Relaxed crystal structures

Dy2O2(CN2) (P-3m1), relaxed in r2SCAN:
{"group": "P-3m1", "cell": {"a": 3.706, "c": 8.158}, "sites": [["Dy", "2d", "1/3", "2/3", 0.323], ["C", "1a", 0, 0, 0], ["O", "2d", "1/3", "2/3", 0.6026], ["N", "2c", 0, 0, 0.1503]]}

RbErZnSe3 (Cmcm), relaxed in r2SCAN:
{"group": "Cmcm", "cell": {"a": 4.109, "b": 15.304, "c": 10.856}, "sites": [["Rb", "4c", 0, 0.2558, 0.25], ["Er", "4a", 0, 0, 0], ["Zn", "4c", 0, 0.5386, 0.25], ["Se", "4c", 0, 0.9408, 0.25], ["Se", "8f", 0, 0.3788, 0.5595]]}

MgZn2Se3 (Cc), relaxed in r2SCAN:
{"group": "Cc", "cell": {"a": 7.047, "b": 12.234, "c": 7.039, "beta": 109.33}, "sites": [["Mg", "4a", 0, 0.0855, 0], ["Zn", "4a", 0.0005, 0.2529, 0.5003], ["Zn", "4a", 0.002, 0.4169, 0.0002], ["Se", "4a", 0.3703, 0.4111, 0.1165], ["Se", "4a", 0.3715, 0.2436, 0.6287], ["Se", "4a", 0.3857, 0.0822, 0.1293]]}

Cd3BeS4 (Pmn21), relaxed in r2SCAN:
{"group": "Pmn2_1", "cell": {"a": 7.911, "b": 6.863, "c": 6.497}, "sites": [["Be", "2a", 0, 0.8269, 0], ["Cd", "2a", 0, 0.1525, 0.4995], ["Cd", "4b", 0.2472, 0.3274, 0.0035], ["S", "2a", 0, 0.8216, 0.3268], ["S", "2a", 0, 0.1187, 0.8901], ["S", "4b", 0.2225, 0.6816, 0.8929]]}
